Relaxed structures from a DFT study of Mo on W's site at the 1/2⟨111⟩ 71° mixed dislocation in W (Im-3m)

They can include metastable forms and reference structures, such as a clean host or a free molecule. Learned potentials proposed many of the starting structures, and made any amorphous part.

The defect in the dipole's cell (MoW608), relaxed in PBEsol with the first 420 atoms held:
609
Lattice="37.532 0 -0.4553 1.2473 31.2353 0.4388 0 0 8.1959" pbc="T T T"
W 36.922 8.81 -0.157
W 33.022 10.916 -0.154
W 36.726 13.341 -0.213
W 25.342 1.913 -0.13
W 33.29 2.059 -0.055
W 29.279 4.149 -0.1
W 21.42 4.219 -0.142
W 37.208 4.397 -0.07
W 25.363 6.362 -0.116
W 33.159 6.452 -0.11
W 17.566 6.561 -0.118
W 29.231 8.595 -0.12
W 21.526 8.669 -0.101
W 25.385 10.83 -0.106
W 17.797 11.057 -0.054
W 21.614 13.177 -0.065
W 37.399 0.061 0.01
W 13.908 8.953 -0.039
W 6.756 9.249 0.12
W 10.371 11.446 0.058
W 6.653 13.708 0.131
W 2.994 11.273 0.212
W 22.564 31.059 0.244
W 3.523 6.744 0.343
W 3.838 2.419 0.469
W 7.911 0.322 0.568
W 7.907 4.784 0.565
W 15.943 0.062 0.672
W 20.04 2.066 0.737
W 11.978 2.424 0.666
W 35.546 11.012 0.735
W 27.98 1.911 0.811
W 24.043 4.155 0.781
W 31.907 4.207 0.823
W 16.131 4.413 0.751
W 27.957 6.356 0.797
W 20.171 6.474 0.792
W 35.771 6.537 0.798
W 12.288 6.76 0.789
W 24.091 8.611 0.802
W 31.803 8.641 0.783
W 16.423 8.842 0.838
W 27.934 10.818 0.79
W 20.313 10.959 0.836
W 35.968 2.169 0.872
W 12.826 11.303 0.92
W 16.62 13.393 0.892
W 16.709 17.959 0.935
W 9.076 9.259 1.008
W 9.16 13.718 0.997
W 12.926 15.843 0.955
W 9.161 18.182 1.005
W 5.337 20.39 1.029
W 12.977 20.359 0.983
W 16.852 22.491 0.982
W 9.16 22.655 1.008
W 13.052 24.835 1.013
W 5.264 24.85 1.003
W 1.271 26.945 0.972
W 17.036 26.93 1.043
W 9.16 27.111 1.008
W 5.193 29.272 0.968
W 13.122 29.267 1.047
W 5.451 11.428 1.072
W 1.678 13.475 1.123
W 5.385 15.907 1.051
W 1.912 8.925 1.174
W 2.36 4.516 1.311
W 6.277 6.861 1.318
W 2.561 0.18 1.399
W 6.558 2.53 1.437
W 37.383 29.07 1.386
W 10.575 0.283 1.526
W 14.682 2.297 1.61
W 10.719 4.663 1.593
W 22.698 1.971 1.667
W 30.627 1.967 1.747
W 26.66 4.128 1.707
W 18.784 4.309 1.671
W 34.549 4.293 1.742
W 22.768 6.404 1.702
W 30.556 6.389 1.712
W 14.949 6.658 1.708
W 26.66 8.584 1.707
W 18.968 8.748 1.732
W 34.368 8.715 1.682
W 30.483 10.849 1.685
W 22.843 10.88 1.731
W 11.452 9.096 1.848
W 15.3 11.17 1.795
W 19.111 13.28 1.779
W 15.421 15.735 1.838
W 7.911 11.514 1.931
W 11.654 13.638 1.864
W 7.902 15.95 1.929
W 11.69 18.141 1.892
W 15.507 20.279 1.878
W 7.886 20.421 1.924
W 4.017 22.598 1.932
W 11.729 22.629 1.912
W 15.649 24.765 1.923
W 7.863 24.883 1.917
W 3.912 27.032 1.891
W 11.777 27.084 1.933
W 7.839 29.327 1.903
W 4.376 9.074 2.019
W 4.16 13.613 1.998
W 4.102 18.114 1.963
W 15.78 29.173 1.978
W 19.877 31.177 2.043
W 0.517 11.131 2.072
W 0.861 6.637 2.158
W 35.952 31.177 2.249
W 5.245 0.282 2.342
W 1.129 2.289 2.257
W 5.096 4.655 2.27
W 9.261 2.533 2.429
W 13.256 0.18 2.469
W 17.369 2.176 2.541
W 9.531 6.867 2.54
W 36.726 13.341 2.519
W 25.342 1.913 2.602
W 29.279 4.149 2.632
W 21.42 4.219 2.59
W 13.451 4.529 2.555
W 25.363 6.362 2.616
W 33.159 6.452 2.622
W 17.566 6.561 2.614
W 29.231 8.595 2.612
W 21.526 8.669 2.631
W 36.922 8.81 2.575
W 25.385 10.83 2.626
W 33.022 10.916 2.578
W 37.399 0.061 2.742
W 33.29 2.059 2.677
W 37.208 4.397 2.662
W 13.908 8.953 2.693
W 17.797 11.057 2.678
W 21.614 13.177 2.667
W 14.137 13.515 2.74
W 17.91 15.619 2.723
W 10.371 11.446 2.79
W 10.42 15.925 2.807
W 14.206 18.062 2.78
W 6.628 18.173 2.849
W 18.023 20.182 2.768
W 10.435 20.409 2.82
W 6.588 22.644 2.835
W 14.294 22.57 2.815
W 18.254 24.677 2.832
W 2.66 24.786 2.824
W 10.456 24.877 2.831
W 6.541 27.09 2.815
W 2.529 29.18 2.769
W 10.478 29.326 2.844
W 6.756 9.249 2.852
W 2.994 11.273 2.944
W 6.653 13.708 2.863
W 2.88 15.809 2.904
W 2.798 20.323 2.869
W 14.401 27.02 2.856
W 18.451 29.062 2.905
W 22.564 31.059 2.976
W 3.523 6.744 3.075
W 3.838 2.419 3.201
W 7.911 0.322 3.3
W 7.907 4.784 3.297
W 15.943 0.062 3.404
W 11.978 2.424 3.398
W 27.98 1.911 3.543
W 20.04 2.066 3.469
W 24.043 4.155 3.513
W 16.131 4.413 3.483
W 27.957 6.356 3.529
W 20.171 6.474 3.524
W 35.771 6.537 3.53
W 12.288 6.76 3.521
W 24.091 8.611 3.534
W 31.803 8.641 3.515
W 27.934 10.818 3.522
W 35.546 11.012 3.467
W 35.968 2.169 3.604
W 31.907 4.207 3.555
W 16.423 8.842 3.57
W 20.313 10.959 3.568
W 16.62 13.393 3.624
W 9.076 9.259 3.741
W 12.826 11.303 3.652
W 9.16 13.718 3.729
W 12.926 15.843 3.687
W 16.709 17.959 3.667
W 9.161 18.182 3.737
W 12.977 20.359 3.715
W 16.852 22.491 3.714
W 9.16 22.655 3.74
W 13.052 24.835 3.745
W 5.264 24.85 3.735
W 1.271 26.945 3.704
W 9.16 27.111 3.74
W 5.193 29.272 3.7
W 5.451 11.428 3.804
W 5.385 15.907 3.783
W 5.337 20.39 3.761
W 17.036 26.93 3.775
W 13.122 29.267 3.779
W 1.912 8.925 3.906
W 1.678 13.475 3.855
W 2.36 4.516 4.043
W 6.277 6.861 4.05
W 2.561 0.18 4.131
W 37.383 29.07 4.118
W 6.558 2.53 4.169
W 10.576 0.283 4.258
W 14.682 2.297 4.342
W 10.719 4.663 4.325
W 22.698 1.971 4.399
W 26.66 4.128 4.439
W 18.784 4.309 4.403
W 22.768 6.404 4.434
W 30.556 6.389 4.444
W 14.949 6.658 4.44
W 26.66 8.584 4.439
W 34.368 8.715 4.414
W 30.483 10.849 4.417
W 30.627 1.967 4.479
W 34.549 4.293 4.474
W 18.968 8.748 4.464
W 22.843 10.88 4.463
W 15.3 11.17 4.526
W 19.111 13.28 4.511
W 11.452 9.096 4.58
W 11.655 13.638 4.596
W 15.421 15.735 4.57
W 11.69 18.141 4.624
W 15.507 20.279 4.61
W 11.729 22.629 4.644
W 7.863 24.883 4.649
W 3.912 27.032 4.623
W 7.839 29.327 4.635
W 7.911 11.514 4.663
W 4.16 13.613 4.73
W 7.902 15.95 4.661
W 4.102 18.114 4.695
W 7.886 20.421 4.656
W 4.017 22.598 4.664
W 15.649 24.765 4.655
W 11.777 27.084 4.665
W 15.78 29.173 4.71
W 4.376 9.074 4.751
W 0.517 11.131 4.804
W 19.877 31.177 4.775
W 0.861 6.637 4.89
W 1.129 2.289 4.989
W 5.096 4.655 5.002
W 35.952 31.177 4.981
W 5.245 0.282 5.074
W 13.256 0.18 5.201
W 9.261 2.533 5.161
W 25.342 1.913 5.334
W 17.369 2.176 5.273
W 21.42 4.219 5.322
W 13.451 4.529 5.287
W 25.363 6.362 5.348
W 17.566 6.561 5.346
W 9.53 6.866 5.272
W 29.231 8.595 5.344
W 36.922 8.81 5.307
W 33.022 10.916 5.31
W 36.726 13.341 5.251
W 33.29 2.059 5.409
W 29.279 4.149 5.364
W 37.207 4.397 5.394
W 33.159 6.452 5.354
W 21.526 8.669 5.363
W 13.908 8.953 5.425
W 25.385 10.83 5.358
W 17.797 11.057 5.41
W 21.614 13.177 5.399
W 37.399 0.061 5.474
W 10.371 11.446 5.522
W 14.137 13.515 5.472
W 17.91 15.619 5.455
W 10.42 15.925 5.539
W 14.206 18.062 5.511
W 18.023 20.182 5.5
W 14.294 22.57 5.547
W 6.541 27.09 5.547
W 2.529 29.18 5.501
W 6.756 9.249 5.584
W 6.653 13.708 5.595
W 2.88 15.809 5.636
W 6.628 18.173 5.581
W 2.798 20.323 5.601
W 10.435 20.409 5.552
W 6.588 22.644 5.567
W 18.254 24.677 5.564
W 2.66 24.786 5.556
W 10.456 24.877 5.563
W 14.401 27.02 5.588
W 18.451 29.062 5.637
W 10.478 29.326 5.576
W 2.994 11.273 5.676
W 22.564 31.059 5.708
W 3.523 6.744 5.807
W 3.838 2.419 5.933
W 7.911 0.322 6.032
W 7.907 4.784 6.029
W 15.943 0.062 6.136
W 11.978 2.424 6.13
W 20.04 2.066 6.201
W 24.043 4.155 6.245
W 16.131 4.413 6.215
W 31.803 8.641 6.246
W 35.546 11.012 6.199
W 27.98 1.911 6.275
W 35.968 2.169 6.336
W 31.907 4.207 6.287
W 27.957 6.356 6.261
W 20.171 6.474 6.256
W 35.771 6.537 6.262
W 12.288 6.76 6.253
W 24.091 8.611 6.266
W 16.423 8.842 6.302
W 27.934 10.818 6.254
W 20.313 10.959 6.3
W 12.826 11.303 6.384
W 16.62 13.393 6.356
W 12.926 15.843 6.419
W 16.709 17.959 6.399
W 12.977 20.359 6.447
W 16.852 22.491 6.446
W 1.271 26.945 6.436
W 5.193 29.272 6.432
W 9.076 9.26 6.472
W 5.451 11.428 6.536
W 9.16 13.718 6.46
W 5.385 15.907 6.515
W 9.161 18.182 6.469
W 5.337 20.39 6.493
W 9.16 22.655 6.472
W 13.052 24.835 6.477
W 5.264 24.85 6.467
W 17.036 26.93 6.507
W 9.16 27.111 6.472
W 13.122 29.267 6.511
W 1.912 8.925 6.638
W 1.678 13.475 6.587
W 2.36 4.516 6.775
W 6.277 6.861 6.782
W 2.561 0.18 6.863
W 6.558 2.53 6.901
W 37.383 29.07 6.85
W 10.575 0.283 6.99
W 22.698 1.971 7.132
W 14.682 2.297 7.074
W 18.784 4.309 7.135
W 10.719 4.663 7.057
W 34.368 8.715 7.146
W 30.483 10.849 7.149
W 30.627 1.967 7.211
W 26.66 4.128 7.171
W 34.549 4.293 7.206
W 22.768 6.404 7.166
W 30.556 6.389 7.176
W 14.949 6.658 7.172
W 26.66 8.584 7.171
W 18.968 8.748 7.196
W 22.843 10.88 7.195
W 19.111 13.28 7.243
W 11.452 9.096 7.312
W 15.3 11.17 7.259
W 11.654 13.638 7.328
W 15.421 15.735 7.302
W 15.507 20.279 7.342
W 7.911 11.514 7.395
W 7.902 15.95 7.393
W 4.102 18.114 7.427
W 11.69 18.141 7.356
W 7.886 20.421 7.388
W 4.017 22.598 7.396
W 11.729 22.629 7.376
W 15.649 24.765 7.387
W 7.863 24.883 7.381
W 3.912 27.032 7.355
W 11.777 27.084 7.397
W 15.78 29.173 7.442
W 7.839 29.327 7.367
W 4.376 9.074 7.483
W 0.517 11.131 7.536
W 4.16 13.613 7.462
W 19.877 31.177 7.507
W 0.861 6.637 7.622
W 1.129 2.289 7.721
W 5.096 4.655 7.734
W 35.952 31.177 7.713
W 5.245 0.282 7.806
W 13.256 0.18 7.933
W 9.261 2.532 7.893
W 17.369 2.176 8.005
W 13.451 4.529 8.019
W 9.531 6.866 8.004
W 14.137 13.515 8.204
W 17.91 15.619 8.187
W 14.206 18.062 8.244
W 18.023 20.182 8.232
W 2.529 29.18 8.234
W 10.42 15.925 8.271
W 6.628 18.173 8.313
W 2.798 20.323 8.333
W 10.435 20.409 8.284
W 6.588 22.644 8.299
W 14.294 22.57 8.279
W 18.254 24.677 8.296
W 2.66 24.786 8.288
W 10.456 24.877 8.295
W 14.401 27.02 8.32
W 6.541 27.09 8.279
W 10.478 29.326 8.308
W 2.88 15.809 8.368
W 18.451 29.062 8.369
W 29.192 13.066 -0.135
W 26.29 24.37 0.174
W 22.369 26.709 0.16
W 26.56 28.706 0.285
W 30.723 26.582 0.444
W 30.574 30.956 0.372
W 34.691 28.949 0.457
W 35.302 20.108 0.641
W 34.957 24.602 0.555
W 35.432 15.554 0.689
W 31.66 17.627 0.715
W 31.43 22.166 0.689
W 24.13 13.098 0.822
W 31.718 13.125 0.751
W 27.919 15.289 0.785
W 27.912 19.727 0.783
W 20.4 15.504 0.876
W 24.166 17.602 0.85
W 20.521 20.069 0.92
W 24.37 22.144 0.867
W 1.451 22.524 1.032
W 20.871 24.581 1.006
W 1.591 18.018 1.079
W 25.101 26.575 1.121
W 21.138 28.942 1.104
W 25.245 30.956 1.188
W 29.262 28.708 1.278
W 33.258 31.059 1.316
W 29.543 24.376 1.396
W 33.459 26.722 1.402
W 37.805 20.227 1.523
W 33.902 22.315 1.536
W 37.58 24.701 1.46
W 34.23 13.221 1.635
W 37.92 15.685 1.569
W 34.142 17.764 1.59
W 30.37 19.81 1.641
W 26.659 13.057 1.709
W 30.436 15.331 1.663
W 26.661 17.522 1.717
W 26.743 21.979 1.708
W 22.894 15.396 1.759
W 19.201 17.846 1.822
W 22.996 19.936 1.794
W 19.398 22.396 1.876
W 23.532 24.479 1.926
W 19.689 26.826 1.963
W 23.842 28.815 2.049
W 27.913 26.455 2.149
W 27.909 30.916 2.146
W 31.981 28.82 2.245
W 36.144 26.841 2.329
W 36.428 22.429 2.415
W 32.296 24.494 2.37
W 32.94 15.43 2.541
W 36.627 17.898 2.471
W 32.825 19.966 2.501
W 29.192 13.066 2.597
W 25.401 15.314 2.64
W 29.167 17.531 2.582
W 29.064 21.99 2.591
W 21.684 17.724 2.706
W 25.45 19.794 2.657
W 21.914 22.286 2.754
W 26.29 24.372 2.907
W 22.369 26.709 2.892
W 26.559 28.706 3.017
W 30.574 30.956 3.104
W 30.724 26.582 3.176
W 34.691 28.949 3.189
W 34.958 24.602 3.287
W 35.432 15.554 3.421
W 31.661 17.626 3.448
W 35.303 20.108 3.373
W 31.442 22.165 3.423
W 31.718 13.125 3.483
W 27.919 15.289 3.517
W 27.91 19.726 3.515
W 24.13 13.098 3.554
W 20.4 15.504 3.608
W 24.166 17.601 3.583
W 24.37 22.144 3.6
W 20.521 20.07 3.652
W 20.871 24.581 3.738
W 1.591 18.018 3.811
W 1.451 22.524 3.764
W 21.138 28.942 3.836
W 25.101 26.576 3.853
W 25.245 30.956 3.92
W 29.262 28.708 4.01
W 33.258 31.059 4.048
W 29.542 24.376 4.128
W 33.459 26.722 4.135
W 37.58 24.701 4.192
W 37.92 15.685 4.301
W 34.142 17.763 4.322
W 37.805 20.227 4.255
W 33.907 22.314 4.269
W 26.659 13.057 4.441
W 34.229 13.221 4.367
W 30.436 15.331 4.394
W 26.661 17.521 4.449
W 30.37 19.811 4.373
W 26.747 21.98 4.44
W 22.894 15.396 4.491
W 22.996 19.937 4.527
W 19.201 17.846 4.554
W 19.399 22.396 4.608
W 23.532 24.479 4.658
W 19.689 26.826 4.695
W 23.842 28.815 4.781
W 27.912 26.455 4.881
W 27.909 30.916 4.878
W 31.981 28.819 4.977
W 36.429 22.428 5.147
W 32.298 24.494 5.102
W 36.144 26.841 5.061
W 36.627 17.898 5.204
W 32.825 19.966 5.233
W 29.192 13.066 5.329
W 32.94 15.43 5.274
W 29.167 17.531 5.315
W 29.067 21.989 5.326
W 25.4 15.314 5.372
W 21.684 17.724 5.438
W 25.451 19.795 5.389
W 21.916 22.287 5.487
W 26.29 24.372 5.639
W 22.369 26.71 5.624
W 26.56 28.706 5.749
W 30.574 30.956 5.836
W 30.723 26.581 5.91
W 34.691 28.949 5.921
W 34.958 24.602 6.019
W 35.303 20.108 6.106
W 31.718 13.125 6.215
W 27.919 15.289 6.249
W 35.432 15.554 6.153
W 31.661 17.627 6.18
W 27.909 19.723 6.247
W 31.445 22.165 6.156
W 24.13 13.098 6.286
W 20.4 15.504 6.34
W 24.167 17.601 6.314
W 24.379 22.146 6.335
W 20.522 20.07 6.384
W 1.591 18.018 6.543
W 1.451 22.524 6.496
W 20.872 24.58 6.47
W 25.102 26.576 6.585
W 21.138 28.942 6.568
W 29.262 28.708 6.742
W 25.245 30.956 6.652
W 33.258 31.059 6.78
W 29.542 24.374 6.859
W 37.58 24.701 6.924
W 33.459 26.721 6.867
W 37.92 15.685 7.033
W 37.805 20.227 6.987
W 33.907 22.314 7.003
W 34.229 13.221 7.099
W 30.435 15.331 7.127
W 34.142 17.764 7.055
W 30.367 19.814 7.105
W 26.659 13.057 7.173
W 22.894 15.396 7.223
W 26.661 17.522 7.182
W 26.762 21.98 7.176
W 19.201 17.846 7.286
W 22.997 19.937 7.259
W 19.399 22.396 7.34
W 23.532 24.479 7.39
W 19.689 26.826 7.427
W 23.842 28.815 7.513
W 27.913 26.452 7.613
W 27.909 30.916 7.61
W 31.981 28.82 7.709
W 32.293 24.492 7.835
W 36.144 26.841 7.793
W 36.626 17.898 7.936
W 36.429 22.428 7.88
W 32.94 15.43 8.005
W 29.167 17.531 8.046
W 32.823 19.967 7.965
W 25.4 15.314 8.104
W 25.452 19.795 8.121
Mo 29.063 21.984 8.055
W 21.684 17.724 8.17
W 21.914 22.286 8.218
